Relaxed structures from a DFT study of these cases:
- bis(acetylacetonato)dioxomolybdenum adsorbed on amorphous MoO3 with 4.1 OH per nm² (a model of molybdenum's native oxide)
- the reaction O-H* + MoO2(acac)2 → O-MoO(OH)(acac)2* (MoO2(acac)2 = bis(acetylacetonato)dioxomolybdenum) on amorphous MoO3 with 4.1 OH per nm² (a model of molybdenum's native oxide)
- the reaction O-H* + MoO2(acac)2 → O-MoO2(acac)* + Hacac (MoO2(acac)2 = bis(acetylacetonato)dioxomolybdenum) on amorphous MoO3 with 4.1 OH per nm² (a model of molybdenum's native oxide)
- the reaction MoO2(acac)2 → MoO2(acac)* + acac* (with further changes of bonds; MoO2(acac)2 = bis(acetylacetonato)dioxomolybdenum) on amorphous MoO3 with 4.1 OH per nm² (a model of molybdenum's native oxide)

They can include metastable forms and reference structures, such as a clean host or a free molecule. Learned potentials proposed many of the starting structures, and made any amorphous part.

A slab (C10H20Mo25O81), relaxed in r2SCAN+rVV10 with the first 43 atoms held:
136
Lattice="13 0 0 -6.5 11.2583 0 0 0 35" pbc="T T F"
O -2.151 4.494 6
O -0.95 9.185 7.228
O 8.567 1.091 7.396
Mo -2.117 4.834 7.626
O -1.539 6.527 7.747
O 6.435 5.624 7.984
O 9.152 5.327 8.115
O -0.499 4.087 8.322
O 10.257 3.019 8.429
O 5.813 8.746 8.506
O 2.169 2.164 8.592
O 3.189 4.625 8.637
Mo -1.074 8.255 8.609
O 0.763 7.199 8.722
Mo 8.963 1.84 8.828
O 2.924 8.847 8.979
O 7.749 3.328 9.081
Mo 7.602 5.463 9.164
O -2.623 8.65 9.317
O 4.824 2.537 9.488
Mo 2.947 3.269 9.6
O 0.022 9.267 9.84
O 9.829 0.616 9.915
O -0.38 1.605 9.936
O 7.693 7.056 9.885
Mo 1.635 8.255 9.87
Mo -0.291 3.282 9.985
O -5.095 9.765 10.029
O 7.378 1.193 10.089
Mo 6.277 8.704 10.109
O -2.503 11.09 10.23
Mo 6.331 2.698 10.397
O 1.331 3.843 10.587
O 6.424 4.612 10.554
O -1.199 6.78 10.633
O 5.244 7.024 10.683
O 5.21 9.742 10.908
Mo -3.538 9.984 10.949
O 9.081 5.018 10.977
O -1.529 3.874 11.064
O 2.178 7.141 11.236
O 3.85 4.557 11.278
O 2.118 9.838 11.312
O 3.052 2.059 11.464
Mo 9.022 0.251 11.623
O 9.07 2.458 11.686
Mo 4.908 5.764 11.881
O -2.695 8.604 11.981
O 5.975 2.438 12.056
Mo 9.683 4.03 12.272
Mo -1.501 7.239 12.258
O 7.157 8.303 12.331
O -4.085 10.907 12.347
O 10.337 0.207 12.644
O 0.168 7.725 12.774
O 7.555 0.53 12.873
O -2.152 5.767 12.948
O 0.876 2.053 13.04
O 6.169 5.135 13.024
Mo 2.747 1.674 13.136
O 3.93 6.671 13.086
Mo 1.972 7.077 13.223
O 11.104 3.129 13.479
O 4.588 0.69 13.598
O 8.647 4.355 13.668
O 3.358 3.029 13.927
O 1.517 5.599 13.889
Mo 6.277 1.188 13.987
Mo 7.107 8.371 14.07
Mo -0.506 2.315 14.273
O -1.85 8.018 14.45
O 2.212 8.213 14.478
O 6.47 2.896 14.624
O 5.675 9.207 14.608
O 7.306 6.665 14.738
O -4.481 9.169 14.727
O 2.173 0.7 14.913
O 12 0.786 14.942
Mo 6.692 4.787 14.882
H 2.826 9.703 15.003
H -2.175 10.667 14.997
H 9.822 4.191 15.075
O 3.264 10.536 15.296
O 6.577 0.302 15.382
O 0.092 3.272 15.528
O 5.189 5.126 15.529
H 8.682 6.699 15.788
O -2.43 10.312 15.87
O 10.117 3.95 15.976
Mo -2.435 8.292 16.049
O -3.479 6.703 16.309
Mo 4.814 10.42 16.295
O 7.711 4.635 16.37
Mo -4.396 10.946 16.386
H 2.668 6.539 16.524
O 6.886 10.574 16.609
H 1.769 5.103 17.085
O -1.144 7.996 17.079
O 4.582 8.96 17.088
O -3.893 9.159 17.308
C 2.455 5.894 17.382
O 11.067 0.356 17.537
O 6.904 7.585 17.507
H -4.691 8.603 17.478
O 2.481 0.762 17.64
Mo 9.379 4.547 17.564
H 6.244 1.84 17.694
H 3.241 3.29 17.706
H 11.519 1.609 17.828
C 3.742 5.358 17.895
C 3.998 4 18.008
O -1.245 2.619 18.083
H 1.997 6.539 18.137
O 4.618 6.258 18.208
O -1.96 5.186 18.312
H 4.649 1.463 18.38
O 9.084 3.111 18.355
C 5.237 3.529 18.445
C 5.541 2.074 18.502
O 8.346 5.659 18.637
Mo 6.549 6.355 18.656
O 6.199 4.305 18.792
H 1.003 1.349 19.133
C -0.545 2.774 19.136
H -0.602 7.228 19.227
C -1.109 5.184 19.298
H 6.057 1.84 19.433
H 12.467 0.733 19.717
C 0.128 1.601 19.745
C -0.41 4.062 19.695
C -0.939 6.499 19.968
O 6.482 7.063 20.18
H -1.913 6.849 20.32
H 0.257 4.171 20.538
H 0.456 1.801 20.762
H -0.238 6.449 20.797

A slab (C10H20Mo25O81), relaxed in r2SCAN+rVV10 with the first 43 atoms held:
136
Lattice="13 0 0 -6.5 11.2583 0 0 0 35" pbc="T T F"
O -2.15 4.494 6
O -0.95 9.185 7.229
O 8.567 1.091 7.396
Mo -2.117 4.834 7.626
O -1.539 6.527 7.747
O 6.435 5.624 7.984
O 9.152 5.327 8.115
O -0.499 4.086 8.322
O 10.257 3.019 8.43
O 5.812 8.746 8.506
O 2.169 2.164 8.592
O 3.189 4.625 8.637
Mo -1.074 8.255 8.609
O 0.763 7.199 8.722
Mo 8.962 1.84 8.828
O 2.924 8.847 8.979
O 7.749 3.328 9.081
Mo 7.602 5.463 9.164
O -2.623 8.65 9.317
O 4.824 2.537 9.488
Mo 2.947 3.269 9.6
O 0.022 9.267 9.84
O 9.829 0.616 9.915
O -0.38 1.605 9.937
O 7.693 7.056 9.885
Mo 1.635 8.255 9.87
Mo -0.29 3.282 9.985
O -5.095 9.765 10.029
O 7.378 1.193 10.089
Mo 6.277 8.704 10.109
O -2.503 11.09 10.23
Mo 6.331 2.698 10.397
O 1.331 3.843 10.587
O 6.424 4.612 10.554
O -1.199 6.78 10.633
O 5.244 7.024 10.683
O 5.21 9.742 10.908
Mo -3.538 9.984 10.949
O 9.081 5.018 10.977
O -1.529 3.874 11.064
O 2.178 7.141 11.236
O 3.85 4.557 11.278
O 2.118 9.838 11.312
O 3.053 2.059 11.464
Mo 9.022 0.251 11.623
O 9.071 2.458 11.687
Mo 4.909 5.764 11.881
O -2.694 8.606 11.981
O 5.975 2.439 12.056
Mo 9.685 4.03 12.272
Mo -1.498 7.243 12.257
O 7.157 8.303 12.331
O -4.084 10.907 12.347
O 10.336 0.207 12.644
O 0.171 7.73 12.773
O 7.555 0.53 12.873
O -2.148 5.771 12.949
O 0.878 2.052 13.04
O 6.171 5.136 13.022
Mo 2.748 1.674 13.136
O 3.931 6.67 13.086
Mo 1.972 7.076 13.223
O 11.107 3.13 13.48
O 4.589 0.69 13.598
O 8.65 4.357 13.667
O 3.359 3.029 13.927
O 1.515 5.599 13.887
Mo 6.278 1.189 13.987
Mo 7.107 8.369 14.069
Mo -0.504 2.313 14.274
O -1.847 8.02 14.451
O 2.214 8.211 14.48
O 6.471 2.898 14.624
O 5.675 9.204 14.608
O 7.309 6.664 14.737
O -4.481 9.169 14.726
O 2.175 0.7 14.915
O 12 0.783 14.939
Mo 6.693 4.788 14.88
H 2.825 9.7 15.002
H -2.173 10.666 14.998
H 9.831 4.195 15.076
O 3.263 10.535 15.294
O 6.578 0.303 15.383
O 0.095 3.266 15.531
O 5.19 5.128 15.528
H 8.685 6.698 15.785
O -2.429 10.312 15.871
O 10.12 3.951 15.978
Mo -2.433 8.291 16.05
O -3.477 6.702 16.307
Mo 4.813 10.42 16.293
O 7.713 4.635 16.369
Mo -4.396 10.945 16.386
H 2.662 6.534 16.52
O 6.886 10.573 16.609
H 1.766 5.097 17.081
O -1.143 7.996 17.08
O 4.581 8.96 17.089
O -3.893 9.158 17.308
C 2.451 5.889 17.377
O 11.065 0.356 17.534
O 6.901 7.582 17.498
H -4.691 8.601 17.476
O 2.48 0.761 17.642
Mo 9.377 4.547 17.563
H 6.247 1.84 17.688
H 3.24 3.285 17.701
H 11.516 1.61 17.828
C 3.738 5.354 17.89
C 3.996 3.996 18.003
O -1.25 2.62 18.085
H 1.993 6.532 18.133
O 4.614 6.255 18.202
O -1.963 5.187 18.316
H 4.652 1.461 18.372
O 9.08 3.112 18.354
C 5.236 3.527 18.439
C 5.542 2.072 18.495
O 8.343 5.66 18.634
Mo 6.545 6.355 18.649
O 6.197 4.305 18.787
H 1.003 1.35 19.129
C -0.545 2.774 19.135
H -0.596 7.228 19.219
C -1.106 5.185 19.296
H 6.058 1.838 19.427
H 12.468 0.732 19.714
C 0.129 1.601 19.743
C -0.408 4.063 19.693
C -0.93 6.501 19.964
O 6.476 7.065 20.172
H -1.9 6.853 20.322
H 0.264 4.172 20.532
H 0.458 1.801 20.759
H -0.223 6.45 20.788

A slab (C5H12Mo25O79), relaxed in r2SCAN+rVV10 with the first 43 atoms held:
121
Lattice="13 0 0 -6.5 11.2583 0 0 0 35" pbc="T T F"
O -2.151 4.494 6
O -0.95 9.185 7.228
O 8.567 1.091 7.396
Mo -2.117 4.834 7.626
O -1.539 6.527 7.747
O 6.435 5.624 7.984
O 9.152 5.327 8.115
O -0.499 4.087 8.322
O 10.257 3.019 8.429
O 5.813 8.746 8.506
O 2.169 2.164 8.592
O 3.189 4.625 8.637
Mo -1.074 8.255 8.609
O 0.763 7.199 8.722
Mo 8.963 1.84 8.828
O 2.924 8.847 8.979
O 7.749 3.328 9.081
Mo 7.602 5.463 9.164
O -2.623 8.65 9.317
O 4.824 2.537 9.488
Mo 2.947 3.269 9.6
O 0.022 9.267 9.84
O 9.829 0.616 9.915
O -0.38 1.605 9.936
O 7.693 7.056 9.885
Mo 1.635 8.255 9.87
Mo -0.291 3.282 9.985
O -5.095 9.765 10.029
O 7.378 1.193 10.089
Mo 6.277 8.704 10.109
O -2.503 11.09 10.23
Mo 6.331 2.698 10.397
O 1.331 3.843 10.587
O 6.424 4.612 10.554
O -1.199 6.78 10.633
O 5.244 7.024 10.683
O 5.21 9.742 10.908
Mo -3.538 9.984 10.949
O 9.081 5.018 10.977
O -1.529 3.874 11.064
O 2.178 7.141 11.236
O 3.85 4.557 11.278
O 2.118 9.838 11.312
O 3.035 2.056 11.459
Mo 9.023 0.251 11.621
O 9.084 2.45 11.712
Mo 4.904 5.764 11.881
O -2.715 8.593 11.966
O 5.971 2.442 12.056
Mo 9.675 4.041 12.286
Mo -1.507 7.243 12.257
O 7.103 8.265 12.336
O -4.091 10.902 12.348
O 10.324 0.197 12.66
O 7.531 0.509 12.845
O 0.173 7.726 12.765
O -2.163 5.779 12.945
O 0.836 2.035 13.02
Mo 2.715 1.682 13.132
O 6.122 5.109 13.081
O 3.922 6.67 13.074
Mo 1.942 7.034 13.214
O 4.567 0.708 13.6
O 11.091 3.177 13.555
O 8.589 4.396 13.606
O 1.493 5.522 13.792
O 3.323 3.044 13.909
Mo 6.272 1.162 13.976
Mo 7.042 8.391 14.07
Mo -0.536 2.273 14.272
O -1.833 8.074 14.401
O 2.189 8.107 14.529
O 6.542 2.853 14.63
O 5.634 9.295 14.613
O -4.518 9.148 14.704
O 7.105 6.732 14.819
O 2.143 0.716 14.9
O 11.897 0.737 14.903
Mo 6.726 4.745 14.876
H -2.247 10.735 14.946
H 2.799 9.464 15.046
O 6.572 0.238 15.346
O 3.252 10.312 15.33
O 0.108 3.126 15.565
O 5.317 4.95 15.745
O -2.471 10.369 15.826
H 8.484 6.874 15.904
Mo -2.46 8.364 15.983
O 8.009 4.658 16.174
O -1.58 5.172 16.249
O -3.577 6.793 16.172
Mo 4.821 10.418 16.25
Mo -4.42 11.003 16.407
O -6.155 10.662 16.611
O 10.079 2.929 16.769
Mo 9.923 4.64 16.793
O -1.201 8.056 17.031
H 10.665 1.411 17.166
O 4.801 9.05 17.209
O -3.892 9.216 17.295
O 10.873 0.478 17.441
H 8.03 1.182 17.451
O 2.472 0.833 17.623
H 3.466 5.303 17.716
H -4.554 8.621 17.706
H 4.833 2.129 18.052
H 6.584 0.479 18.2
H 3.014 3.638 18.172
C 7.386 1.2 18.336
C 5.533 2.906 18.323
O 7.631 7.039 18.29
C 6.877 2.585 18.516
C 3.602 4.509 18.453
O 9.614 5.183 18.516
C 5.048 4.185 18.551
O 7.753 3.458 18.86
O 5.808 5.185 18.869
Mo 7.762 5.527 19.093
H 8.016 0.927 19.184
H 3.255 4.9 19.412
O 7.897 5.828 20.734

A slab (C5H12Mo25O79), relaxed in r2SCAN+rVV10 with the first 43 atoms held:
121
Lattice="13 0 0 -6.5 11.2583 0 0 0 35" pbc="T T F"
O -2.15 4.494 6
O -0.95 9.185 7.229
O 8.567 1.091 7.396
Mo -2.117 4.834 7.626
O -1.539 6.527 7.747
O 6.435 5.624 7.984
O 9.152 5.327 8.115
O -0.499 4.086 8.322
O 10.257 3.019 8.43
O 5.812 8.746 8.506
O 2.169 2.164 8.592
O 3.189 4.625 8.637
Mo -1.074 8.255 8.609
O 0.763 7.199 8.722
Mo 8.962 1.84 8.828
O 2.924 8.847 8.979
O 7.749 3.328 9.081
Mo 7.602 5.463 9.164
O -2.623 8.65 9.317
O 4.824 2.537 9.488
Mo 2.947 3.269 9.6
O 0.022 9.267 9.84
O 9.829 0.616 9.915
O -0.38 1.605 9.937
O 7.693 7.056 9.885
Mo 1.635 8.255 9.87
Mo -0.29 3.282 9.985
O -5.095 9.765 10.029
O 7.378 1.193 10.089
Mo 6.277 8.704 10.109
O -2.503 11.09 10.23
Mo 6.331 2.698 10.397
O 1.331 3.843 10.587
O 6.424 4.612 10.554
O -1.199 6.78 10.633
O 5.244 7.024 10.683
O 5.21 9.742 10.908
Mo -3.538 9.984 10.949
O 9.081 5.018 10.977
O -1.529 3.874 11.064
O 2.178 7.141 11.236
O 3.85 4.557 11.278
O 2.118 9.838 11.312
O 3.04 2.059 11.482
Mo 9.022 0.253 11.62
O 9.077 2.452 11.696
Mo 4.905 5.767 11.884
O -2.699 8.602 11.979
O 5.971 2.436 12.056
Mo 9.665 4.036 12.287
Mo -1.501 7.239 12.252
O 7.131 8.293 12.325
O -4.086 10.907 12.348
O 10.328 0.205 12.653
O 0.174 7.719 12.762
O 7.542 0.522 12.858
O 6.16 5.173 13.037
O -2.163 5.778 12.956
O 0.869 2.053 13.088
O 3.911 6.671 13.089
Mo 2.742 1.675 13.153
Mo 1.955 7.018 13.216
O 11.091 3.14 13.513
O 4.575 0.683 13.618
O 8.585 4.365 13.62
O 1.476 5.509 13.781
O 3.362 3.028 13.936
Mo 6.278 1.171 13.987
Mo 7.108 8.374 14.06
Mo -0.542 2.296 14.292
O -1.806 8.048 14.418
O 2.161 8.088 14.544
O 6.492 2.864 14.642
O 5.666 9.2 14.65
O -4.476 9.199 14.662
O 7.317 6.708 14.76
O 11.938 0.738 14.911
Mo 6.739 4.755 14.889
O 2.177 0.704 14.964
H 2.811 9.442 15.001
H -2.188 10.703 15.004
O 3.293 10.285 15.255
O 6.592 0.253 15.36
O 0.006 3.215 15.591
O 5.256 5.087 15.587
H 8.758 6.599 15.657
O -2.423 10.316 15.873
Mo -2.378 8.321 16.014
O -3.368 6.569 16.129
Mo 4.826 10.388 16.228
O 7.847 4.705 16.282
Mo -4.415 10.902 16.396
O 6.846 10.57 16.599
O 10.08 3.159 16.714
H 3.088 6.215 16.894
O -1.085 8.035 17.021
H 10.712 1.416 17.104
Mo 9.828 4.769 17.227
O -3.898 9.042 17.226
O 4.723 9.06 17.234
O 10.874 0.49 17.385
H 2.137 4.849 17.534
O -1.635 5.307 17.645
H -4.594 8.425 17.573
O 2.471 0.645 17.689
H 6.415 1.172 17.706
C 2.915 5.574 17.762
H 3.499 2.914 17.937
C 4.196 4.92 18.129
O 7.465 7.079 18.051
C 4.346 3.543 18.167
H 4.78 0.953 18.375
O 5.164 5.739 18.397
C 5.729 1.467 18.506
C 5.566 2.945 18.481
H 2.591 6.227 18.576
O 6.626 3.619 18.754
O 8.878 4.854 18.791
Mo 7.081 5.631 18.91
H 6.198 1.171 19.445
O 6.97 6.01 20.536
